Relaxed surfaces of GaMoO4 (I41md)

Miller indices refer to the conventional cell with roughly a = 6.5 Å, c = 6.2 Å. A slab's termination, or an adsorbate's site, needn't be the most stable one. Unless it was free, the lattice is the bulk crystal's, which may come from another functional.

A (100) slab with H added as an adsorbate (6 Ga, 1 H, 6 Mo and 24 O atoms, net moment 5 μB), relaxed in r2SCAN+U with the first 12 atoms held:
37
Lattice="6.1959 0 0 0 6.4107 0 0 0 23.6321" pbc="T T F"
O 3.362 3.263 5.477
O 6.138 3.201 5.903
Mo 4.554 3.246 6.686
O 4.613 1.206 6.891
O 1.52 5.173 6.924
O 1.443 1.273 6.973
O 4.72 5.139 7.032
Ga 1.423 3.195 7.213
Mo 3.026 6.408 7.248
Ga 6.193 0.032 7.272
O 3.122 3.194 8.137
O 0.042 3.201 8.511
O 3.066 0.012 9.11
O 6.128 0.009 9.134
O 4.548 1.954 10.33
Ga 3.046 3.209 10.292
Mo 6.005 3.2 10.348
O 1.577 4.515 10.315
O 4.551 4.454 10.328
O 1.56 1.902 10.367
Mo 1.421 6.409 10.381
Ga 4.599 6.406 10.364
O 3.066 6.394 11.613
O 6.121 6.392 11.607
O 0.017 3.232 12.237
O 3.167 3.253 12.39
Mo 3.02 0.044 13.494
Ga 6.165 0.018 13.495
Ga 1.535 3.245 13.538
O 4.702 1.253 13.663
O 1.411 5.17 13.744
O 1.498 1.27 13.776
Mo 4.616 3.231 13.767
O 4.55 5.275 13.929
O 6.056 3.24 14.763
O 3.012 3.185 15.012
H 2.929 3.975 15.558

A (100) slab with H added as an adsorbate (6 Ga, 1 H, 6 Mo and 24 O atoms, net moment 5 μB), relaxed in r2SCAN+U with the first 12 atoms held:
37
Lattice="6.1959 0 0 0 6.4107 0 0 0 23.6321" pbc="T T F"
O 3.362 3.263 5.477
O 6.138 3.201 5.903
Mo 4.554 3.246 6.686
O 4.613 1.206 6.891
O 1.52 5.173 6.924
O 1.443 1.273 6.973
O 4.72 5.139 7.032
Ga 1.423 3.195 7.213
Mo 3.026 6.408 7.248
Ga 6.193 0.032 7.272
O 3.122 3.194 8.137
O 0.042 3.201 8.511
O 3.087 0.028 9.104
O 6.139 0.024 9.161
Ga 3.054 3.205 10.053
O 1.619 4.519 10.275
Mo 1.475 0.006 10.43
O 1.598 1.924 10.358
O 4.524 1.967 10.389
Mo 6.005 3.21 10.367
O 4.52 4.441 10.35
Ga 4.597 6.401 10.423
O 3.053 6.388 11.662
O 6.162 6.387 11.656
O 0.146 3.299 12.161
O 3.2 3.352 12.924
Ga 6.182 0.146 13.515
Ga 1.44 3.116 13.486
Mo 3.149 0.091 13.673
O 1.465 1.271 13.781
O 4.747 1.387 13.814
O 1.456 5.174 14.018
O 4.819 5.265 13.996
Mo 4.56 3.322 14.261
O 0.079 3.243 14.846
H 1.27 4.989 14.952
O 3.587 3.285 15.644

A (100) slab with H added as an adsorbate (6 Ga, 1 H, 6 Mo and 24 O atoms, net moment 5 μB), relaxed in r2SCAN+U with the first 12 atoms held:
37
Lattice="6.1959 0 0 0 6.4107 0 0 0 23.6321" pbc="T T F"
O 3.362 3.263 5.477
O 6.138 3.201 5.903
Mo 4.554 3.246 6.686
O 4.613 1.206 6.891
O 1.52 5.173 6.924
O 1.443 1.273 6.973
O 4.72 5.139 7.032
Ga 1.423 3.195 7.213
Mo 3.026 6.408 7.248
Ga 6.193 0.032 7.272
O 3.122 3.194 8.137
O 0.042 3.201 8.511
O 3.101 6.379 9.108
O 6.149 6.396 9.158
Ga 3.052 3.192 10.052
O 1.609 1.894 10.302
O 4.523 1.945 10.338
O 1.62 4.487 10.33
Mo 6.007 3.175 10.369
O 4.529 4.419 10.406
Mo 1.492 6.404 10.431
Ga 4.618 6.385 10.412
O 3.056 0.017 11.666
O 6.165 0.003 11.652
O 0.151 3.115 12.164
O 3.21 3.081 12.941
Ga 1.442 3.288 13.494
Ga 6.192 6.251 13.509
Mo 3.162 6.309 13.673
O 1.476 5.135 13.775
O 4.841 1.148 13.936
O 4.754 5.024 13.885
O 1.468 1.239 14.016
Mo 4.57 3.069 14.273
O 0.091 3.157 14.859
H 1.286 1.413 14.953
O 3.604 3.053 15.66

A (100) slab with H added as an adsorbate (6 Ga, 1 H, 6 Mo and 24 O atoms, net moment 5 μB), relaxed in r2SCAN+U with the first 12 atoms held:
37
Lattice="6.1959 0 0 0 6.4107 0 0 0 23.6321" pbc="T T F"
O 3.362 3.263 5.477
O 6.138 3.201 5.903
Mo 4.554 3.246 6.686
O 4.613 1.206 6.891
O 1.52 5.173 6.924
O 1.443 1.273 6.973
O 4.72 5.139 7.032
Ga 1.423 3.195 7.213
Mo 3.026 6.408 7.248
Ga 6.193 0.032 7.272
O 3.122 3.194 8.137
O 0.042 3.201 8.511
O 6.132 0.003 9.138
O 3.081 6.409 9.104
Ga 3.051 3.203 10.157
O 1.598 1.892 10.349
O 4.532 1.954 10.338
O 4.534 4.447 10.341
O 1.595 4.51 10.307
Mo 5.998 3.201 10.366
Mo 1.432 6.405 10.384
Ga 4.61 6.405 10.378
O 3.081 6.385 11.616
O 6.145 6.397 11.618
O 0.058 3.218 12.195
O 3.13 3.26 12.58
Ga 0.023 0.032 13.518
Mo 3.078 0.027 13.494
Ga 1.469 3.24 13.451
O 4.759 1.28 13.691
O 1.572 1.256 13.781
O 1.454 5.176 13.789
O 4.642 5.252 13.918
Mo 4.457 3.207 14.037
O 0.147 3.204 14.911
O 3.47 3.121 15.393
H 0.309 4.029 15.385

A (100) slab with H added as an adsorbate (6 Ga, 1 H, 6 Mo and 24 O atoms, net moment 5 μB), relaxed in r2SCAN+U with the first 12 atoms held:
37
Lattice="6.1959 0 0 0 6.4107 0 0 0 23.6321" pbc="T T F"
O 3.362 3.263 5.477
O 6.138 3.201 5.903
Mo 4.554 3.246 6.686
O 4.613 1.206 6.891
O 1.52 5.173 6.924
O 1.443 1.273 6.973
O 4.72 5.139 7.032
Ga 1.423 3.195 7.213
Mo 3.026 6.408 7.248
Ga 6.193 0.032 7.272
O 3.122 3.194 8.137
O 0.042 3.201 8.511
O 3.096 6.398 9.104
O 6.159 6.409 9.154
Ga 3.054 3.192 10.067
O 1.603 1.908 10.344
O 4.535 1.95 10.345
O 4.535 4.422 10.348
O 1.602 4.487 10.326
Mo 6.012 3.186 10.365
Mo 1.492 6.4 10.431
Ga 4.624 6.385 10.407
O 3.094 6.393 11.639
O 6.169 6.393 11.633
O 0.026 3.208 12.22
O 3.162 3.225 12.657
Ga 0.096 0.002 13.501
Ga 1.393 3.186 13.512
Mo 3.104 6.405 13.649
O 1.505 1.284 13.766
O 4.824 1.317 13.825
O 1.498 5.113 13.842
O 4.826 5.105 13.865
Mo 4.44 3.196 13.96
O 0.077 3.188 14.969
O 3.427 3.203 15.315
H 0.216 4.032 15.413

A (100) slab (6 Ga, 6 Mo and 24 O atoms, net moment 4 μB), relaxed in r2SCAN+U with the first 12 atoms held:
36
Lattice="6.1959 0 0 0 6.4107 0 0 0 23.6321" pbc="T T F"
O 3.362 3.263 5.477
O 6.138 3.201 5.903
Mo 4.554 3.246 6.686
O 4.613 1.206 6.891
O 1.52 5.173 6.924
O 1.443 1.273 6.973
O 4.72 5.139 7.032
Ga 1.423 3.195 7.213
Mo 3.026 6.408 7.248
Ga 6.193 0.032 7.272
O 3.122 3.194 8.137
O 0.042 3.201 8.511
O 3.089 6.393 9.105
O 6.129 6.408 9.152
Ga 3.059 3.203 10.06
O 1.631 1.879 10.323
O 1.621 4.515 10.307
O 4.519 1.956 10.355
Mo 6.003 3.196 10.382
O 4.525 4.438 10.383
Mo 1.426 6.406 10.41
Ga 4.602 6.404 10.406
O 3.073 6.396 11.662
O 6.137 6.409 11.656
O 0.178 3.171 12.143
O 3.184 3.237 12.87
Mo 3.04 0.008 13.55
Ga 1.425 3.233 13.579
Ga 6.187 6.406 13.584
O 4.727 1.273 13.812
O 1.433 5.161 13.775
O 1.541 1.235 13.873
O 4.6 5.229 13.992
Mo 4.472 3.173 14.254
O 6.179 3.222 14.817
O 3.487 3.116 15.62
